Relaxed crystal structures

W3MoC4 (P-6m2), relaxed in r2SCAN:
{"group": "P-6m2", "cell": {"a": 5.823, "c": 2.833}, "sites": [["Mo", "1a", 0, 0, 0], ["W", "3j", 0.4997, 0.5003, 0], ["C", "1f", "2/3", "1/3", 0.5], ["C", "3k", 0.1676, 0.8324, 0.5]]}

VW3C4 (R3m), relaxed in r2SCAN:
{"group": "R3m", "cell": {"a": 2.928, "c": 32.632}, "sites": [["V", "3a", 0, 0, 0.63], ["W", "3a", 0, 0, 0.7133], ["W", "3a", 0, 0, 0.8002], ["W", "3a", 0, 0, 0.887], ["C", "3a", 0, 0, 0.0044], ["C", "3a", 0, 0, 0.0901], ["C", "3a", 0, 0, 0.1762], ["C", "3a", 0, 0, 0.2604]]}

W3BC4 (R3m), relaxed in PBE:
{"group": "R3m", "cell": {"a": 2.906, "c": 31.976}, "sites": [["B", "3a", 0, 0, 0.9514], ["W", "3a", 0, 0, 0.374], ["W", "3a", 0, 0, 0.4638], ["W", "3a", 0, 0, 0.5527], ["C", "3a", 0, 0, 0.0013], ["C", "3a", 0, 0, 0.0876], ["C", "3a", 0, 0, 0.1758], ["C", "3a", 0, 0, 0.2663]]}

Ta3VC4 (R-3m), relaxed in r2SCAN:
{"group": "R-3m", "cell": {"a": 3.121, "c": 30.292}, "sites": [["V", "3a", 0, 0, 0], ["Ta", "3b", 0, 0, 0.5], ["Ta", "6c", 0, 0, 0.253], ["C", "6c", 0, 0, 0.3724], ["C", "6c", 0, 0, 0.1236]]}

TaV3C4 (Pm-3m), relaxed in r2SCAN:
{"group": "Pm-3m", "cell": {"a": 4.249}, "sites": [["Ta", "1a", 0, 0, 0], ["V", "3c", 0, 0.5, 0.5], ["C", "1b", 0.5, 0.5, 0.5], ["C", "3d", 0.5, 0, 0]]}

Ta3WC4 (P3m1), relaxed in r2SCAN:
{"group": "P3m1", "cell": {"a": 3.098, "c": 10.57}, "sites": [["W", "1c", "2/3", "1/3", 0.127], ["Ta", "1b", "1/3", "2/3", 0.3743], ["Ta", "1a", 0, 0, 0.6215], ["Ta", "1c", "2/3", "1/3", 0.8605], ["C", "1a", 0, 0, -0.0006], ["C", "1a", 0, 0, 0.2476], ["C", "1c", "2/3", "1/3", 0.4939], ["C", "1b", "1/3", "2/3", 0.7428]]}
